Relaxed structures from a DFT study of W on Ga's site in GaAl7N8 (Cm)

They can include metastable forms and reference structures, such as a clean host or a free molecule. Learned potentials proposed many of the starting structures, and made any amorphous part.

A periodic cell (Al28Ga3N32W, net moment 3 μB), relaxed in DD-RSH-CAM:
64
Lattice="-5.0094 -6.2314 -5.3961 5.0094 -6.2314 5.3961 -5.0098 -6.2314 5.3975" pbc="T T T"
Al -5.016 -7.76 -2.715
N -4.38 -9.342 -1.854
Al -7.516 -9.35 -1.815
Al -2.489 -9.346 -1.817
N -4.386 -6.23 -1.787
Al -2.496 -6.23 -1.81
Al -2.488 -3.114 -1.817
N -1.896 -9.35 -0.01
N -6.942 -9.329 -0.023
Ga -4.997 -9.336 -0.029
Al -4.986 -6.23 -0.004
N -1.943 -6.23 -0.01
N -1.896 -3.109 -0.01
W -0.003 -12.461 0.178
Al -7.453 -10.866 0.904
N -4.411 -10.934 0.906
Al -2.52 -10.892 0.905
N 0.684 -10.742 0.937
N -4.381 -7.763 0.899
Al -2.493 -7.789 0.895
N 0.63 -7.797 0.907
Al -2.493 -4.671 0.895
N 0.629 -4.663 0.908
N 0.684 -1.717 0.937
N -6.889 -14.017 2.698
Al -4.994 -14.018 2.692
N -1.913 -14.03 2.692
N -6.889 -10.905 2.698
Al -4.993 -10.905 2.692
N -1.912 -10.892 2.692
Al -0.006 -10.931 2.682
Al -5.002 -7.787 2.669
N -1.891 -7.795 2.688
Al 0.008 -7.796 2.684
N -1.891 -4.665 2.688
Al 0.008 -4.663 2.684
N -4.376 -12.462 3.544
N 0.629 -9.349 3.542
N -4.378 -6.23 3.486
Al 2.483 -6.229 3.544
N -4.412 -15.579 3.58
Al -2.481 -12.461 3.581
N -4.412 -9.344 3.58
Al -2.507 -9.341 3.581
Al -2.492 -6.23 3.561
N 0.583 -6.23 3.579
Al -4.999 -15.52 5.372
Ga -5.005 -12.461 5.381
N -1.887 -12.461 5.381
Al -4.999 -9.403 5.372
N -1.933 -9.361 5.373
Ga 0.013 -9.355 5.367
N -1.945 -6.23 5.392
Al -0.001 -6.23 5.38
N 2.986 -6.23 5.356
Al -2.487 -14.01 6.282
Al -2.487 -10.913 6.282
N 0.628 -10.928 6.295
Al -2.444 -7.825 6.3
N 0.598 -7.757 6.302
Al 2.489 -7.798 6.301
N -1.897 -14.018 8.078
N -1.897 -10.904 8.078
Al 0.007 -10.904 8.065

A periodic cell (Al28Ga3N32W, charge -2, net moment 5 μB), relaxed in DD-RSH-CAM:
64
Lattice="-5.0094 -6.2314 -5.3961 5.0094 -6.2314 5.3961 -5.0098 -6.2314 5.3975" pbc="T T T"
Al -4.997 -7.757 -2.734
Al -7.513 -9.354 -1.802
N -4.381 -9.337 -1.834
Al -2.492 -9.343 -1.803
N -4.404 -6.23 -1.767
Al -2.507 -6.23 -1.791
Al -2.492 -3.116 -1.803
N -6.825 -12.461 0.004
N -6.938 -9.34 -0.018
Ga -5.002 -9.326 -0.005
N -1.924 -9.324 0.008
Al -5.001 -6.23 0.027
N -1.956 -6.23 0.011
N -1.924 -3.136 0.008
Al -7.447 -10.909 0.91
N -4.423 -10.892 0.946
Al -2.522 -10.884 0.911
N -4.405 -7.757 0.935
Al -2.515 -7.783 0.92
N 0.607 -7.825 0.883
Al -2.515 -4.677 0.92
N 0.607 -4.635 0.883
N 0.749 -10.771 0.988
N 0.749 -1.688 0.988
N -6.878 -14.009 2.731
Al -4.994 -14.026 2.715
N -1.905 -14.036 2.711
N -6.878 -10.913 2.731
Al -4.994 -10.897 2.715
N -1.905 -10.887 2.711
Al 0.012 -10.934 2.662
N -1.865 -7.81 2.691
Al 0.019 -7.813 2.668
N -1.865 -4.649 2.692
Al 0.019 -4.646 2.669
Al -5.008 -7.759 2.756
N -4.239 -6.23 3.433
N 0.562 -6.23 3.525
N -4.4 -15.572 3.593
N -4.371 -12.461 3.554
Al -2.476 -12.461 3.582
N -4.4 -9.35 3.593
N 0.628 -9.354 3.562
Al -2.504 -9.337 3.594
Al -2.415 -6.23 3.595
Al 2.474 -6.23 3.556
Al -5.008 -15.644 5.39
Ga -5.012 -12.461 5.391
N -1.905 -12.461 5.39
N -1.929 -9.351 5.378
Ga 0.007 -9.365 5.391
Al -5.008 -9.278 5.39
Al 0.126 -6.23 5.39
N 2.667 -6.23 5.383
W 4.773 -6.23 5.382
Al -2.514 -14.031 6.276
Al -2.514 -10.891 6.276
N 0.604 -10.934 6.332
Al -2.437 -7.782 6.306
N 0.586 -7.798 6.342
Al 2.487 -7.807 6.307
N -1.921 -14.026 8.063
N -1.921 -10.896 8.063
Al 0.001 -10.932 8.152

A periodic cell (Al28Ga3N32W, charge -1, net moment 2 μB), relaxed in DD-RSH-CAM:
64
Lattice="-5.0094 -6.2314 -5.3961 5.0094 -6.2314 5.3961 -5.0098 -6.2314 5.3975" pbc="T T T"
Al -4.971 -7.784 -2.711
Al -7.514 -9.364 -1.802
N -4.379 -9.357 -1.836
Al -2.485 -9.351 -1.803
N -4.411 -6.242 -1.769
Al -2.507 -6.242 -1.793
Al -2.486 -3.133 -1.804
N -6.955 -9.364 -0.013
Ga -5.016 -9.34 -0.005
N -1.919 -9.327 0.006
Al -5.008 -6.242 0.022
N -1.95 -6.241 0.005
N -1.919 -3.154 0.005
Al -7.474 -10.942 0.914
N -4.422 -10.912 0.941
Al -2.549 -10.841 0.924
N 0.603 -7.853 0.892
N -4.403 -7.766 0.931
Al -2.508 -7.785 0.913
Al -2.507 -4.696 0.911
N 0.605 -4.63 0.893
N 0.707 -10.897 0.969
N 0.712 -1.585 0.967
N -6.881 -14.021 2.727
Al -4.998 -14.033 2.72
N -1.885 -14.039 2.696
N -6.883 -10.926 2.726
Al -5.001 -10.911 2.72
N -1.885 -10.904 2.696
Al 0.039 -10.93 2.688
Al -5.003 -7.787 2.729
N -1.887 -7.811 2.696
Al 0 -7.822 2.669
N -1.887 -4.67 2.694
Al 0 -4.66 2.67
N -4.303 -6.24 3.503
N 0.555 -6.241 3.536
Al 2.433 -6.244 3.495
N -4.402 -15.588 3.594
N -4.366 -12.472 3.556
Al -2.473 -12.472 3.583
N -4.403 -9.358 3.595
N 0.629 -9.357 3.56
Al -2.505 -9.349 3.596
Al -2.443 -6.24 3.61
W 4.602 -6.249 5.279
Al -5.001 -15.689 5.399
Ga -5.006 -12.473 5.394
N -1.91 -12.473 5.393
N -1.943 -9.351 5.386
Ga -0.005 -9.372 5.391
Al -5.001 -9.258 5.4
N -1.827 -6.241 5.398
Al 0.082 -6.241 5.393
N 2.704 -6.233 5.379
Al -2.519 -14.048 6.273
Al -2.516 -10.899 6.276
N 0.608 -10.948 6.324
Al 2.47 -7.863 6.316
Al -2.46 -7.772 6.31
N 0.593 -7.801 6.337
N -1.916 -14.041 8.064
N -1.91 -10.909 8.07
Al 0.012 -10.925 8.122

A periodic cell (Al28Ga3N32W, charge -2, net moment 1 μB), relaxed in DD-RSH-CAM:
64
Lattice="-5.0094 -6.2314 -5.3961 5.0094 -6.2314 5.3961 -5.0098 -6.2314 5.3975" pbc="T T T"
Al -5.005 -7.775 -2.678
Al -7.515 -9.356 -1.803
N -4.393 -9.332 -1.804
Al -2.514 -9.324 -1.793
Al -2.531 -6.229 -1.779
Al -2.513 -3.134 -1.792
N -4.429 -6.23 -1.744
N -6.826 -12.461 0.03
Al -4.905 -12.461 0.004
N -6.978 -9.375 -0.007
Ga -5.028 -9.352 0.015
N -1.932 -9.34 0.012
N -1.982 -6.23 0.021
Ga -0.023 -6.231 -0.001
N -1.932 -3.119 0.013
Al -0.015 -3.001 -0.017
N -2.086 -12.462 0.098
Al -7.528 -10.931 0.927
N -4.398 -10.918 0.945
Al -2.5 -10.898 0.934
N -4.425 -7.772 0.946
Al -2.517 -7.792 0.932
N 0.581 -7.844 0.871
Al -2.518 -4.667 0.933
N 0.58 -4.618 0.871
N 0.635 -10.868 1.009
N 0.633 -1.594 1.01
N -6.904 -13.995 2.729
Al -5.009 -14.001 2.709
N -1.895 -14.028 2.733
N -6.904 -10.926 2.729
Al -5.009 -10.92 2.71
N -1.895 -10.895 2.732
Al 0.005 -10.916 2.717
Al -5.084 -7.83 2.735
N -1.823 -7.821 2.689
Al 0.073 -7.81 2.678
N -1.823 -4.639 2.69
Al 0.073 -4.65 2.678
N -4.081 -6.233 3.299
N -4.4 -15.53 3.578
N -4.385 -12.461 3.564
Al -2.491 -12.461 3.597
N -4.401 -9.39 3.579
N 0.618 -9.359 3.592
Al -2.506 -9.334 3.592
Al -2.259 -6.231 3.589
N 0.621 -6.23 3.571
Al 2.678 -6.226 3.624
W -4.993 -6.228 4.885
Al -5.025 -15.694 5.377
N -1.925 -12.461 5.405
Al -0.012 -12.461 5.444
N -1.969 -9.316 5.388
Ga -0.019 -9.34 5.412
Al -2.552 -14.045 6.264
Al -2.553 -10.876 6.262
N 0.583 -10.92 6.345
Al -2.521 -7.76 6.323
N 0.611 -7.773 6.341
Al 2.509 -7.793 6.332
N -1.985 -14.091 8.029
N -1.99 -10.827 8.026
Al -0.079 -10.861 8.137

A periodic cell (Al28Ga3N32W, charge -2, net moment 3 μB), relaxed in DD-RSH-CAM:
64
Lattice="-5.0094 -6.2314 -5.3961 5.0094 -6.2314 5.3961 -5.0098 -6.2314 5.3975" pbc="T T T"
Al -5.003 -7.792 -2.687
Al -7.513 -9.365 -1.807
N -4.382 -9.339 -1.813
Al -2.5 -9.342 -1.801
N -4.427 -6.23 -1.774
Al -2.528 -6.23 -1.788
Al -2.5 -3.117 -1.801
N -6.867 -12.461 0.014
N -6.971 -9.365 -0.015
Al -0.014 -9.408 -0.016
Ga -5.025 -9.339 0.01
N -1.931 -9.338 0.011
N -1.976 -6.23 0.011
Ga -0.019 -6.23 -0.009
N -1.931 -3.122 0.011
Al -0.014 -3.052 -0.016
N -2.157 -12.461 0.138
Al -7.514 -10.912 0.919
N -4.422 -10.91 0.944
Al -2.529 -10.881 0.944
N -4.421 -7.767 0.932
Al -2.522 -7.788 0.926
N 0.595 -7.826 0.873
Al -2.522 -4.671 0.926
N 0.595 -4.634 0.873
N 0.641 -10.823 0.988
N 0.641 -1.636 0.988
N -6.906 -14.001 2.725
Al -5.012 -14.02 2.711
N -1.895 -14.035 2.729
N -6.906 -10.921 2.725
Al -5.012 -10.902 2.711
N -1.895 -10.887 2.729
Al 0.006 -10.899 2.71
N -1.815 -7.821 2.68
Al 0.076 -7.799 2.68
Al 0.076 -4.66 2.68
N -1.815 -4.638 2.68
Al -5.047 -7.756 2.765
N -4.104 -6.23 3.31
N -4.4 -15.56 3.583
N -4.388 -12.461 3.553
Al -2.489 -12.461 3.588
N -4.4 -9.363 3.583
N 0.627 -9.352 3.583
Al -2.504 -9.326 3.59
Al -2.307 -6.23 3.561
N 0.626 -6.23 3.576
Al 2.689 -6.23 3.651
N -1.916 -12.461 5.391
Al -0.003 -12.461 5.429
Ga -0.016 -9.352 5.406
N -1.962 -9.326 5.381
Al 0.09 -6.23 5.396
Al -2.533 -14.035 6.267
Al -2.533 -10.888 6.267
N 0.589 -10.924 6.329
Al -2.505 -7.779 6.316
N 0.587 -7.781 6.341
Al 2.481 -7.81 6.34
N -1.961 -14.073 8.03
N -1.961 -10.85 8.03
Al -0.038 -10.935 8.162
W -0.064 -12.461 10.466

A periodic cell (Al28Ga3N32W, net moment 1 μB), relaxed in DD-RSH-CAM:
64
Lattice="-5.0094 -6.2314 -5.3961 5.0094 -6.2314 5.3961 -5.0098 -6.2314 5.3975" pbc="T T T"
Al -5.03 -7.815 -2.689
N -4.378 -9.358 -1.843
Al -2.487 -9.35 -1.812
N -4.423 -6.233 -1.822
Al -2.514 -6.231 -1.821
Al -2.489 -3.111 -1.807
W -9.659 -12.388 -0.017
Ga -4.998 -9.358 -0.021
N -6.95 -9.335 -0.016
N -1.913 -9.342 -0.008
Al -0.021 -9.303 -0.012
Al -5.003 -6.233 -0.011
N -1.967 -6.23 -0.015
N -1.914 -3.118 -0.01
Al -0.02 -3.149 -0.007
Al -7.477 -10.854 0.926
N -4.396 -10.945 0.911
Al -2.476 -10.925 0.88
N -4.396 -7.77 0.886
Al -2.507 -7.792 0.891
N 0.615 -7.801 0.902
Al -2.509 -4.667 0.889
N 0.615 -4.661 0.901
N 0.648 -10.739 1.004
N 0.624 -1.704 0.966
Al -5.032 -7.815 2.645
N -6.895 -14.017 2.7
Al -4.995 -14.018 2.69
N -1.912 -14.03 2.7
N -6.887 -10.905 2.707
Al -4.989 -10.912 2.695
N -1.913 -10.895 2.698
Al -0.024 -10.878 2.744
N -1.877 -7.802 2.678
Al 0.02 -7.79 2.686
N -1.882 -4.661 2.678
Al 0.019 -4.671 2.683
N -4.352 -6.254 3.396
Al -2.467 -6.228 3.525
N -4.422 -15.593 3.588
Al -2.515 -15.589 3.584
N -4.383 -12.467 3.551
Al -2.489 -12.464 3.584
N -4.422 -9.342 3.586
Al -2.516 -9.337 3.583
N 0.629 -9.332 3.565
N 0.593 -6.231 3.591
Al 2.526 -6.225 3.608
Ga -5.023 -12.461 5.38
N -1.898 -12.462 5.383
N -1.946 -9.35 5.379
Ga 0.005 -9.333 5.388
N -1.996 -6.23 5.386
Al -0.008 -6.233 5.388
N 3.132 -6.228 5.385
Al -2.504 -14.009 6.283
Al -2.505 -10.911 6.28
N 0.611 -10.928 6.289
Al -2.51 -7.827 6.318
Al 2.543 -7.766 6.282
N 0.62 -7.75 6.31
N -1.913 -14.02 8.079
N -1.91 -10.906 8.075
Al -0.022 -10.902 8.053

A periodic cell (Al28Ga3N32W, charge +3), relaxed in HSE06:
64
Lattice="-5.0094 -6.2314 -5.3961 5.0094 -6.2314 5.3961 -5.0098 -6.2314 5.3975" pbc="T T T"
Al -5.031 -7.793 -2.611
N -4.383 -9.347 -1.843
Al -2.493 -9.343 -1.806
N -4.412 -6.23 -1.805
Al -2.502 -6.23 -1.8
Al -2.493 -3.116 -1.806
N -6.935 -12.461 0.002
N -6.965 -9.346 -0.002
Ga -5.007 -9.342 -0.011
N -1.9 -9.345 -0.001
Al -5.009 -6.23 0.006
N -1.948 -6.23 -0.006
Ga -0.004 -6.229 0
N -1.901 -3.115 -0.001
Al -7.409 -10.889 0.915
N -4.392 -10.938 0.913
N 0.595 -10.919 0.886
Al -2.528 -10.823 0.947
N -4.392 -7.755 0.917
Al -2.499 -7.775 0.899
N 0.619 -7.82 0.926
Al -2.499 -4.684 0.899
N 0.619 -4.639 0.926
N 0.596 -1.543 0.888
Al -5.032 -7.861 2.65
N -6.91 -14.017 2.7
Al -5.002 -14.001 2.705
N -1.896 -14.023 2.7
N -6.91 -10.905 2.7
Al -5.002 -10.922 2.705
N -1.896 -10.899 2.7
N -1.905 -7.791 2.699
Al 0.002 -7.794 2.696
N -1.905 -4.668 2.699
Al 0.002 -4.665 2.696
Al -0.021 -10.898 2.784
Al 2.469 -6.23 3.501
N -4.415 -15.574 3.594
Al -2.51 -15.582 3.596
N -4.386 -12.461 3.566
Al -2.498 -12.461 3.606
N -4.415 -9.348 3.594
Al -2.51 -9.339 3.596
N 0.626 -9.344 3.553
N -4.406 -6.229 3.613
Al -2.388 -6.23 3.575
N 0.595 -6.229 3.601
Al -5.03 -15.495 5.359
N -1.9 -12.461 5.396
Al -5.031 -9.427 5.358
N -1.956 -9.345 5.394
Ga 0.002 -9.348 5.385
W -4.972 -6.234 5.391
Al 0.013 -6.23 5.394
N 3.179 -6.229 5.394
Al -2.5 -14.01 6.288
Al -2.5 -10.912 6.289
N 0.617 -10.936 6.312
Al 2.482 -7.867 6.343
Al -2.399 -7.801 6.311
N 0.618 -7.753 6.309
Al -0.022 -10.83 8.045
N -1.896 -14.016 8.097
N -1.896 -10.906 8.097

A periodic cell (Al28Ga3N32W, charge +2, atomic moments summing to 0.9 μB), relaxed in HSE06:
64
Lattice="-5.0094 -6.2314 -5.3961 5.0094 -6.2314 5.3961 -5.0098 -6.2314 5.3975" pbc="T T T"
Al -5.024 -7.804 -2.634
N -4.381 -9.353 -1.84
Al -2.489 -9.348 -1.803
N -4.414 -6.23 -1.819
Al -2.504 -6.23 -1.803
Al -2.49 -3.111 -1.803
W -9.924 -12.461 0.033
N -6.964 -12.461 0.007
N -1.866 -12.461 0.014
N -6.963 -9.341 -0.002
Ga -5.006 -9.344 -0.008
N -1.909 -9.345 0
Al -5.006 -6.23 -0.001
N -1.953 -6.23 -0.007
Ga -0.006 -6.23 -0.005
N -1.909 -3.114 0
Al -7.441 -10.878 0.92
N -4.397 -10.939 0.912
Al -2.516 -10.863 0.933
N 0.597 -10.84 0.896
N -4.394 -7.755 0.912
Al -2.502 -7.782 0.9
N 0.619 -7.809 0.921
Al -2.502 -4.678 0.899
N 0.619 -4.651 0.922
N 0.597 -1.619 0.896
N -6.908 -14.018 2.702
Al -5.001 -14.007 2.699
N -1.895 -14.026 2.703
N -6.908 -10.904 2.702
Al -5.001 -10.915 2.699
N -1.896 -10.897 2.703
Al -5.023 -7.824 2.662
N -1.895 -7.795 2.695
Al 0.007 -7.788 2.696
N -1.895 -4.665 2.695
Al 0.007 -4.671 2.696
Al -0.014 -10.887 2.762
N -4.418 -15.577 3.588
Al -2.512 -15.583 3.593
N -4.385 -12.461 3.559
Al -2.493 -12.461 3.602
N -4.418 -9.346 3.588
Al -2.512 -9.34 3.593
N 0.628 -9.338 3.557
N -4.364 -6.23 3.567
Al -2.421 -6.23 3.564
N 0.593 -6.23 3.604
Al 2.49 -6.23 3.559
Al -5.033 -15.497 5.362
N -1.897 -12.461 5.394
Al -5.033 -9.426 5.362
N -1.954 -9.35 5.394
Ga 0.003 -9.347 5.388
Al -0.001 -6.23 5.395
Al -2.499 -14.006 6.295
Al -2.499 -10.916 6.295
N 0.615 -10.936 6.308
Al -2.431 -7.813 6.316
N 0.612 -7.752 6.308
Al 2.493 -7.828 6.33
N -1.897 -14.011 8.1
N -1.897 -10.911 8.1
Al -0.014 -10.867 8.059

A periodic cell (Al28Ga3N32W, charge +1, atomic moments summing to 1.8 μB), relaxed in HSE06:
64
Lattice="-5.0094 -6.2314 -5.3961 5.0094 -6.2314 5.3961 -5.0098 -6.2314 5.3975" pbc="T T T"
Al -5.027 -7.81 -2.648
N -4.38 -9.358 -1.831
Al -2.486 -9.349 -1.799
N -4.416 -6.23 -1.815
Al -2.508 -6.23 -1.805
Al -2.486 -3.11 -1.799
N -7.008 -12.461 0.002
Al -5.03 -12.461 0.004
Ga -5.007 -9.352 -0.006
N -6.959 -9.337 -0.006
N -1.907 -9.348 0.002
Al -0.016 -9.291 -0.009
Al -5.005 -6.229 -0.006
N -1.959 -6.229 -0.004
Ga -0.009 -6.23 -0.005
Al -0.016 -3.168 -0.009
N -1.907 -3.111 0.001
Al -7.472 -10.864 0.931
N -4.4 -10.943 0.918
Al -2.499 -10.896 0.908
N -4.392 -7.762 0.9
Al -2.5 -7.791 0.897
N 0.619 -7.804 0.92
Al -2.5 -4.668 0.898
N 0.619 -4.656 0.92
N 0.625 -10.801 0.959
N 0.625 -1.659 0.959
N -6.9 -14.019 2.711
Al -4.998 -14.013 2.705
N -1.906 -14.025 2.703
N -6.9 -10.904 2.711
Al -4.998 -10.909 2.705
N -1.906 -10.897 2.703
Al -0.018 -10.881 2.748
Al -5.027 -7.82 2.653
N -1.891 -7.798 2.692
Al 0.01 -7.786 2.698
N -1.891 -4.662 2.692
Al 0.01 -4.674 2.698
N -4.372 -6.23 3.472
Al -2.448 -6.23 3.545
N -4.419 -15.585 3.597
Al -2.513 -15.581 3.591
N -4.384 -12.461 3.562
Al -2.49 -12.461 3.598
N -4.418 -9.338 3.597
Al -2.513 -9.341 3.591
N 0.629 -9.333 3.565
N 0.588 -6.23 3.609
Al 2.499 -6.23 3.585
N -1.897 -12.461 5.393
N -1.95 -9.354 5.391
Ga 0.002 -9.338 5.39
W -4.831 -6.23 5.393
N 3.115 -6.23 5.395
Al -2.499 -14.005 6.293
Al -2.499 -10.917 6.294
N 0.617 -10.929 6.296
Al -2.463 -7.826 6.327
Al 2.51 -7.796 6.305
N 0.609 -7.748 6.314
Al -0.017 -10.871 8.049
N -1.905 -14.015 8.093
N -1.905 -10.908 8.093

A periodic cell (Al28Ga3N32W, atomic moments summing to 2.5 μB), relaxed in HSE06:
64
Lattice="-5.0094 -6.2314 -5.3961 5.0094 -6.2314 5.3961 -5.0098 -6.2314 5.3975" pbc="T T T"
Al -5.017 -7.754 -2.717
N -4.383 -9.337 -1.854
Al -7.517 -9.35 -1.815
Al -2.49 -9.344 -1.816
N -4.385 -6.23 -1.783
Al -2.495 -6.23 -1.81
Al -2.49 -3.116 -1.816
N -6.94 -9.328 -0.023
Ga -4.997 -9.335 -0.03
N -1.896 -9.349 -0.009
Al -4.987 -6.23 -0.002
N -1.942 -6.23 -0.008
N -1.896 -3.11 -0.01
W -0.001 -12.461 0.179
Al -7.449 -10.867 0.904
N -4.409 -10.932 0.903
Al -2.516 -10.893 0.904
N 0.688 -10.735 0.936
N -4.383 -7.765 0.902
Al -2.494 -7.789 0.896
N 0.628 -7.795 0.907
Al -2.494 -4.67 0.896
N 0.629 -4.665 0.907
N 0.688 -1.725 0.936
N -6.888 -14.016 2.699
Al -4.993 -14.017 2.69
N -1.914 -14.031 2.693
N -6.888 -10.906 2.699
Al -4.992 -10.906 2.691
N -1.913 -10.891 2.693
Al -0.007 -10.937 2.679
Al -5.005 -7.788 2.673
N -1.892 -7.793 2.69
Al 0.007 -7.798 2.685
N -1.892 -4.666 2.69
Al 0.007 -4.662 2.685
N -4.376 -12.462 3.546
N 0.626 -9.353 3.542
N -4.382 -6.23 3.494
Al 2.482 -6.229 3.54
N -4.412 -15.578 3.578
Al -2.481 -12.461 3.582
N -4.412 -9.345 3.578
Al -2.507 -9.341 3.581
Al -2.495 -6.229 3.565
N 0.581 -6.23 3.577
Al -5.002 -15.517 5.368
Ga -5.007 -12.461 5.38
N -1.886 -12.461 5.381
Al -5.002 -9.406 5.368
N -1.931 -9.362 5.373
Ga 0.013 -9.356 5.366
N -1.941 -6.23 5.392
Al 0.001 -6.23 5.378
N 2.987 -6.23 5.352
Al -2.488 -14.008 6.282
Al -2.488 -10.913 6.281
N 0.626 -10.926 6.298
Al -2.439 -7.824 6.3
N 0.6 -7.759 6.299
Al 2.493 -7.798 6.3
N -1.898 -14.02 8.078
N -1.898 -10.902 8.078
Al 0.005 -10.903 8.069

A periodic cell (Al28Ga3N32W, charge -1), relaxed in HSE06:
64
Lattice="-5.0094 -6.2314 -5.3961 5.0094 -6.2314 5.3961 -5.0098 -6.2314 5.3975" pbc="T T T"
Al -5.045 -7.82 -2.667
Al -7.532 -9.369 -1.805
N -4.387 -9.365 -1.827
Al -2.497 -9.338 -1.817
N -4.433 -6.23 -1.82
Al -2.524 -6.23 -1.84
Al -2.497 -3.121 -1.818
Ga -5.01 -9.375 -0.007
N -6.956 -9.346 -0.013
N -1.923 -9.331 -0.018
Al -0.033 -9.302 -0.009
N -1.98 -6.229 -0.022
Ga -0.027 -6.23 -0.02
Al -0.033 -3.157 -0.01
N -1.922 -3.128 -0.018
Al -7.542 -10.896 0.907
N -4.36 -10.946 0.913
Al -2.436 -10.928 0.88
N -4.405 -7.773 0.882
Al -2.515 -7.791 0.893
N 0.61 -7.789 0.899
Al -2.516 -4.668 0.893
N 0.61 -4.67 0.898
N 0.61 -10.692 1.014
N 0.61 -1.769 1.014
N -6.893 -14.013 2.694
Al -4.996 -14.015 2.681
N -1.924 -14.03 2.715
N -6.892 -10.909 2.694
Al -4.995 -10.908 2.682
N -1.924 -10.892 2.714
Al -0.036 -10.871 2.729
Al -5.04 -7.803 2.65
N -1.878 -7.798 2.677
Al 0.019 -7.78 2.688
N -1.879 -4.662 2.676
Al 0.019 -4.68 2.688
N -4.361 -6.229 3.339
Al -2.493 -6.23 3.55
N -4.428 -15.585 3.587
N -4.39 -12.462 3.552
Al -2.497 -12.461 3.592
N -4.428 -9.338 3.586
Al -2.523 -9.322 3.591
N 0.622 -9.326 3.57
N 0.628 -6.23 3.592
Al 2.558 -6.229 3.621
N -1.905 -12.462 5.39
Al -0.002 -12.461 5.386
N -1.947 -9.344 5.383
Ga -0.001 -9.316 5.389
W -4.491 -6.232 5.383
N -1.907 -6.229 5.372
Al 0.002 -6.23 5.386
N 3.194 -6.23 5.392
Al -2.509 -14.02 6.284
Al -2.509 -10.903 6.283
N 0.604 -10.918 6.279
Al -2.534 -7.794 6.302
Al 2.573 -7.763 6.277
N 0.65 -7.745 6.309
Al -0.031 -10.887 8.046
N -1.919 -14.026 8.078
N -1.92 -10.895 8.076

A periodic cell (Al28Ga3N32W, charge -2, atomic moments summing to 3.6 μB), relaxed in HSE06:
64
Lattice="-5.0094 -6.2314 -5.3961 5.0094 -6.2314 5.3961 -5.0098 -6.2314 5.3975" pbc="T T T"
Al -4.998 -7.751 -2.734
Al -7.511 -9.354 -1.803
N -4.38 -9.334 -1.835
Al -2.491 -9.342 -1.803
N -4.4 -6.23 -1.765
Al -2.504 -6.23 -1.793
Al -2.491 -3.117 -1.803
N -6.825 -12.461 0.003
N -6.938 -9.34 -0.017
Ga -5.004 -9.324 -0.005
N -1.924 -9.324 0.008
Al -5.005 -6.23 0.026
N -1.957 -6.23 0.012
Ga -0.005 -6.23 -0.005
N -1.923 -3.135 0.008
Al -7.441 -10.911 0.909
N -4.425 -10.891 0.944
Al -2.522 -10.88 0.913
N -4.405 -7.755 0.937
Al -2.514 -7.784 0.92
N 0.607 -7.826 0.882
Al -2.514 -4.675 0.92
N 0.607 -4.633 0.882
N 0.748 -10.783 0.98
N 0.748 -1.676 0.98
N -6.878 -14.009 2.73
Al -4.994 -14.027 2.716
N -1.903 -14.035 2.71
N -6.878 -10.913 2.73
Al -4.994 -10.896 2.716
N -1.903 -10.887 2.71
Al 0.011 -10.94 2.662
N -1.866 -7.809 2.692
Al 0.019 -7.813 2.669
N -1.866 -4.65 2.692
Al 0.019 -4.646 2.669
Al -5.01 -7.763 2.759
N -4.242 -6.23 3.448
N 0.561 -6.23 3.525
N -4.396 -15.572 3.593
N -4.371 -12.461 3.557
Al -2.476 -12.461 3.583
N -4.396 -9.351 3.594
N 0.629 -9.357 3.562
Al -2.502 -9.336 3.593
Al -2.411 -6.229 3.596
Al 2.474 -6.23 3.553
Al -5.011 -15.645 5.385
N -1.907 -12.461 5.391
N -1.929 -9.351 5.379
Ga 0.006 -9.367 5.391
Al -5.011 -9.277 5.385
Al 0.124 -6.23 5.388
N 2.659 -6.23 5.384
W 4.761 -6.23 5.384
Al -2.512 -14.03 6.276
Al -2.512 -10.892 6.277
N 0.605 -10.936 6.333
Al -2.432 -7.78 6.305
N 0.584 -7.801 6.34
Al 2.487 -7.811 6.309
N -1.92 -14.026 8.064
N -1.92 -10.896 8.065
Al 0 -10.928 8.155

A periodic cell (Al28Ga3N32W, charge -3), relaxed in HSE06:
64
Lattice="-5.0094 -6.2314 -5.3961 5.0094 -6.2314 5.3961 -5.0098 -6.2314 5.3975" pbc="T T T"
Al -5.01 -7.767 -2.678
Al -7.513 -9.362 -1.815
N -4.404 -9.313 -1.787
Al -2.53 -9.315 -1.79
Al -2.54 -6.23 -1.773
N -4.438 -6.23 -1.722
N -6.791 -12.461 0.049
N -6.978 -9.381 -0.017
Ga -5.033 -9.337 0.038
N -1.954 -9.328 0.013
N -2.001 -6.23 0.029
Ga -0.04 -6.23 -0.002
N -1.955 -3.131 0.013
N -2.089 -12.461 0.093
N 0.561 -7.859 0.837
N 0.561 -4.6 0.837
Al -7.526 -10.936 0.923
N -4.395 -10.913 0.943
Al -2.491 -10.898 0.92
N 0.645 -10.875 1.02
N -4.446 -7.764 0.991
Al -2.532 -7.789 0.957
Al -2.533 -4.67 0.957
N 0.645 -1.585 1.02
N -6.907 -13.989 2.732
Al -5.011 -14.002 2.705
N -1.896 -14.022 2.726
N -6.906 -10.933 2.731
Al -5.011 -10.921 2.706
N -1.896 -10.9 2.726
Al -0.001 -10.924 2.719
N -1.785 -7.836 2.685
Al 0.106 -7.825 2.662
N -1.784 -4.623 2.685
Al 0.107 -4.635 2.662
Al -5.139 -7.811 2.823
N -3.946 -6.23 3.296
N -4.385 -15.51 3.563
N -4.392 -12.461 3.561
Al -2.499 -12.461 3.592
N -4.386 -9.412 3.563
N 0.605 -9.378 3.61
Al 2.479 -9.376 3.606
Al -2.504 -9.329 3.581
Al -2.158 -6.229 3.595
N 0.609 -6.23 3.558
Al 2.758 -6.229 3.619
W -4.916 -6.23 4.828
Al -5.049 -15.756 5.338
Al -5.049 -9.167 5.338
N -1.941 -12.461 5.4
Ga -0.024 -9.354 5.434
N -1.968 -9.309 5.379
Al 0.139 -6.23 5.392
Al -0.027 -12.461 5.476
Al -2.577 -14.056 6.243
Al -2.577 -10.866 6.243
Al -2.516 -7.755 6.319
N 0.615 -7.777 6.339
Al 2.518 -7.792 6.315
N 0.563 -10.927 6.387
N -2.052 -14.118 8.005
N -2.052 -10.803 8.005
Al -0.13 -10.88 8.22
